Relaxed structures from a DFT study of these cases:
- a full inhibitor layer of 3-hexyne (bound by hexyne + H* → C6H11*) on amorphous TiO2 with 4.1 OH per nm²
- an inhibitor layer of 3-hexyne (bound by hexyne + H* → C6H11*) on amorphous TiO2 with 4.1 OH per nm²

They can include metastable forms and reference structures, such as a clean host or a free molecule. Learned potentials proposed many of the starting structures, and made any amorphous part.

A slab (C18H36O75Ti36), relaxed in r2SCAN+rVV10 with the first 47 atoms held:
165
Lattice="13 0 0 -6.5 11.2583 0 0 0 30" pbc="T T F"
O 7.145 3.862 6
O -3.152 5.491 6.403
O 4.19 3.112 6.476
O 3.922 0.177 6.751
Ti 8.773 4.061 6.781
O -2.293 8.465 6.923
O 9.6 2.466 7.042
Ti 5.65 3.967 7.07
Ti -2.344 6.75 7.475
Ti 3.905 1.723 7.724
O 5.365 5.664 7.66
Ti -2.189 10.043 7.885
O -0.652 6.258 7.987
Ti 9.406 1.253 8.396
O 8.118 4.448 8.43
O 4.618 8.38 8.356
O 4.009 11.092 8.418
O 5.609 2.754 8.466
O 7.615 0.843 8.588
O 2.293 1.978 8.579
O -0.467 9.516 8.633
O -3.709 9.711 8.83
Ti 5.281 6.845 9.042
O 4.681 0.531 9.054
O -3.212 6.684 9.059
O 7.301 7.459 9.077
O 1.489 4.777 9.332
O 6.505 10.214 9.357
Ti 4.756 9.804 9.48
Ti 6.247 1.338 9.596
Ti 8.244 5.801 9.605
Ti 0.101 5.889 9.558
Ti -5.105 9.102 9.731
O 9.809 2.031 9.945
O 3.756 6.204 9.909
Ti 1.299 1.832 10.098
Ti 0.307 9.35 10.187
O 2.165 9.78 10.227
O -0.526 1.768 10.281
O 6.402 5.481 10.282
O 0.693 7.411 10.531
Ti 2.87 4.807 10.566
O -1.097 5.112 10.661
O 4.293 3.589 10.766
O 5.373 8.192 10.752
O -0.17 11.157 10.923
O 1.778 0.325 10.963
O 6.781 2.578 11.066
Ti 10.989 1.417 11.195
O 8.901 5.042 11.158
O 1.804 3.081 11.343
O -1.384 8.986 11.272
O 4.385 10.722 11.27
Ti 5.801 4.266 11.447
O -4.385 8.754 11.428
Ti -2.453 4.946 11.835
Ti 2.665 10.141 11.96
O 10.701 3.047 12.142
O 1.961 5.516 12.102
O 8.763 0.73 12.158
Ti 1.528 7.301 12.287
Ti -2.837 8.568 12.33
O 4.684 5.612 12.357
Ti 5.084 7.527 12.38
O 3.133 8.147 12.352
O 0.937 9.359 12.438
O -2.426 6.759 12.529
Ti -0.756 10.418 12.615
Ti 2.14 0.071 12.732
Ti 7.445 1.854 12.673
O -2.706 10.598 12.739
O 6.805 6.996 13
O 11.916 1.176 13.089
Ti 1.861 3.389 13.213
O 6.305 3.896 13.315
O 6.233 0.754 13.448
O 5.458 8.971 13.536
O 2.164 1.637 13.583
O -5.582 10.336 13.648
O -2.219 4.735 13.781
Ti -1.477 2.985 13.878
O 0.539 6.909 13.862
O -1.159 9.137 13.947
O 0.249 3.64 13.967
H 0.283 5.981 13.983
O 3.477 10.512 14.021
Ti 5.422 10.824 13.983
O 8.352 2.626 14.119
O -3.768 8.171 14.063
Ti 7.32 8.35 14.056
O 3.234 4.016 14.23
Ti 4.745 4.977 14.182
Ti -2.903 6.432 14.432
O 4.286 6.71 14.634
H 7.084 0.391 14.89
Ti 7.463 4.193 15.04
O 8.55 5.605 15.007
Ti -0.36 8.263 15.294
O 10.723 2.411 15.374
H -3.049 10.194 15.441
O 7.829 0.356 15.521
O -1.567 6.795 15.514
O 1.395 8.868 15.491
O 5.872 4.784 15.644
Ti 2.693 10.076 15.64
O 12.324 0.015 15.656
O 6.754 8.002 15.729
H 1.217 1.613 15.773
Ti 8.999 1.886 15.801
Ti 4.999 7.554 16.096
H 3.791 1.26 16.155
O 4.027 9.048 16.348
H 5.271 0.355 16.492
O 8.101 3.215 16.529
C -3.024 10.396 16.518
C -0.105 0.354 16.838
C 4.218 0.455 16.758
C 0.858 1.506 16.798
H -0.557 3.174 16.773
O -1.063 9.071 16.758
O 9.679 0.354 16.899
H -4.06 10.457 16.856
H 1.099 3.609 17.208
H 2.288 7.34 17.243
C -2.35 9.231 17.177
H 10.584 0.35 17.254
C 0.326 2.846 17.317
H 1.725 1.229 17.404
H 8.154 6.522 17.521
O 4.697 6.625 17.616
H 4.173 0.749 17.809
H 5.419 10.063 17.842
C 6.091 10.91 17.945
H 5.332 4 18.003
H 0.346 5.961 17.96
C 2.38 6.58 18.016
H -4.908 8.978 18.036
H 3.684 3.377 18.058
C -2.857 8.364 18.063
C 3.618 6.145 18.3
H 0.063 2.786 18.375
H -2.182 7.583 18.403
C 8.187 6.888 18.549
C -4.25 8.309 18.597
C 4.483 3.816 18.661
C 1.112 6.2 18.709
H 7.172 6.847 18.95
H 0.406 8.234 19.015
H 8.81 6.202 19.13
C 4.008 5.117 19.314
H 1.245 5.291 19.301
H -5.237 11.083 19.261
C -6.331 11.172 19.304
H 4.782 3.088 19.417
H -0.026 0.944 19.617
C 0.589 7.331 19.601
H -4.261 8.657 19.639
H 4.817 5.534 19.924
H 3.169 4.924 19.983
H -0.35 7.05 20.083
H 6.301 9.172 20.052
C 6.115 10.207 20.345
H 1.316 7.572 20.378
H 5.035 10.331 20.452
H 6.573 10.37 21.321
